Relaxed structures from a DFT study of P on Si's site in ZrSiO4 (I41/amd)

They can include metastable forms and reference structures, such as a clean host or a free molecule. Learned potentials proposed many of the starting structures, and made any amorphous part.

A periodic cell (O120PSi29Zr30, charge -1), relaxed in r2SCAN:
180
Lattice="-9.9343 3.3114 -8.9818 3.3114 9.9343 8.9818 9.9343 -3.3114 -8.9818" pbc="T T T"
O -0.002 1.22 -16.051
Si 0.006 0.004 -14.976
O 1.224 3.315 -14.528
O 1.225 0.017 -13.904
Zr 3.303 0.013 -13.455
Si -0.006 3.324 -13.466
O -3.311 2.027 -13.223
O 3.307 2.1 -13.037
O -0.005 2.113 -12.384
O -0.011 4.546 -12.395
Zr -0.021 0.013 -11.982
Si 3.309 3.32 -11.97
O 2.101 6.621 -11.551
O 2.081 0.006 -11.55
O 4.52 -0.001 -11.535
O 2.087 3.327 -10.899
O 4.525 3.309 -10.894
O -4.492 3.444 -10.903
O -2.13 3.446 -10.901
Si 3.296 -0.02 -10.469
Zr -6.621 3.326 -10.483
Zr 0 3.324 -10.479
Si 3.322 6.624 -10.482
O -0.034 5.409 -10.05
O 6.62 -1.227 -10.044
O -0.007 1.237 -10.047
O 6.623 1.209 -10.041
O -3.311 1.242 -9.393
O 3.294 1.208 -9.404
O 3.326 5.404 -9.41
O 3.325 7.845 -9.413
O -3.315 5.409 -9.198
Si 0.001 0.01 -8.982
Si 6.621 -0.011 -8.957
Zr 3.313 3.304 -8.978
Si 0 6.629 -8.976
Zr -3.31 3.288 -8.858
O -7.837 3.331 -8.563
O 1.215 3.331 -8.56
O 5.406 3.291 -8.551
O -5.405 3.299 -8.545
O -1.217 3.297 -8.54
O 1.216 0.006 -7.907
O 5.387 -0.007 -7.916
O 7.855 -0.009 -7.914
O -1.204 6.639 -7.889
O 1.232 6.609 -7.922
O 5.408 6.638 -7.914
Zr 3.326 -0.019 -7.488
Si -6.63 3.324 -7.479
Si 0.008 3.32 -7.473
Si 6.624 3.279 -7.473
Zr -3.312 6.633 -7.473
Zr 3.307 6.626 -7.492
O 3.292 2.096 -7.068
O 3.311 4.532 -7.069
O 3.324 8.721 -7.069
O -3.313 2.079 -7.014
O -3.316 4.509 -6.983
O 6.608 -2.117 -6.539
O 0.009 2.097 -6.408
O 6.625 2.094 -6.371
O -6.615 4.539 -6.406
O -0.005 4.534 -6.4
O 6.624 4.54 -6.438
O 0.008 8.69 -6.445
Zr 0.012 0.006 -5.99
Si 3.305 3.313 -5.997
Zr -6.628 6.634 -5.986
Zr -0.005 6.646 -5.967
Zr 6.62 6.647 -6.004
Zr 6.62 -0.113 -5.888
Si -3.313 3.293 -5.928
O 4.51 0.023 -5.575
O 8.735 0.026 -5.572
O 2.096 6.63 -5.575
O 4.529 6.633 -5.569
O 2.088 -0.002 -5.55
O -4.542 6.629 -5.542
O -2.099 6.622 -5.546
O -4.538 3.291 -4.874
O -2.089 3.288 -4.874
O 2.093 3.319 -4.917
O 4.528 3.329 -4.934
O 8.72 3.332 -4.934
O -2.115 9.919 -4.925
O 2.108 9.933 -4.922
Si 3.318 0.01 -4.486
Zr 0.006 3.321 -4.477
Zr 6.623 3.393 -4.534
Si -3.318 6.622 -4.478
Si 3.307 6.64 -4.497
Zr -0.003 10.053 -4.525
O 0.008 1.224 -4.068
O 6.623 1.22 -4.065
O 6.616 5.449 -4.121
O -0.001 7.838 -4.072
O -6.622 7.85 -4.059
O 6.612 7.862 -4.066
O 0.001 5.397 -4.047
O -3.312 1.222 -3.417
O 3.324 1.234 -3.414
O -3.316 5.401 -3.404
O 3.286 5.425 -3.423
O 9.96 5.416 -3.427
O -3.321 7.838 -3.403
O 3.316 7.855 -3.422
Si 0.01 0.007 -2.998
Zr -3.315 3.309 -2.957
Zr 3.322 3.341 -2.998
Zr 9.926 3.334 -2.997
Si -0.004 6.639 -2.997
Si 6.615 6.632 -3.009
Zr -3.293 9.938 -3.005
O -1.218 3.312 -2.553
O 1.221 3.31 -2.565
O 5.37 3.464 -2.597
O 7.874 3.463 -2.598
O -5.393 9.942 -2.572
O -1.232 9.956 -2.559
O 1.229 9.956 -2.556
P 6.623 1.007 -2.52
O 7.839 6.61 -1.951
O 1.23 0.013 -1.924
O -1.221 6.627 -1.914
O 1.212 6.638 -1.915
O 5.396 6.607 -1.939
Si 6.621 3.118 -1.552
Si 0.005 3.317 -1.49
Zr -3.311 6.619 -1.485
Zr 3.304 6.633 -1.499
Zr 9.935 6.615 -1.514
Si -0.002 9.97 -1.507
O 3.343 2.109 -1.066
O 3.275 4.548 -1.064
O 9.966 4.527 -1.078
O -3.312 8.719 -1.067
O 3.313 8.727 -1.074
O -3.302 11.168 -1.072
O 6.617 4.441 -0.463
O 0.008 2.095 -0.424
O 0.007 4.539 -0.423
O -0.006 8.741 -0.43
O 6.607 8.685 -0.434
Zr -0.002 0.006 -0.006
Si 3.305 3.329 0.008
Zr 6.618 6.535 -0.039
Zr 0 6.633 -0.009
Si -3.308 9.944 -0.006
O -2.093 6.61 0.431
O 2.09 6.646 0.424
O 4.525 6.612 0.414
O 8.71 6.555 0.373
O 11.157 6.581 0.385
O 2.081 3.308 1.076
O 4.509 3.34 1.097
O 2.092 9.944 1.07
O -2.09 9.952 1.07
Si 9.929 6.566 1.445
Zr -0.017 3.32 1.503
Si 3.312 6.63 1.493
Zr 0.004 9.922 1.492
O 0.017 5.415 1.914
O 6.61 5.406 1.902
O 0.004 7.848 1.913
O 6.622 7.834 1.906
O 3.299 5.415 2.571
O 3.316 7.85 2.564
O -3.319 12.04 2.572
Si 0.009 6.629 2.987
Si 6.613 6.625 2.98
O -1.216 9.937 3.416
O 1.225 9.939 3.414
O 1.223 6.635 4.063
O 5.394 6.624 4.055
Zr 3.314 6.629 4.493
Si 0.007 9.945 4.484
O 3.317 8.72 4.916
O 6.628 8.732 5.576
O 2.104 9.944 7.052
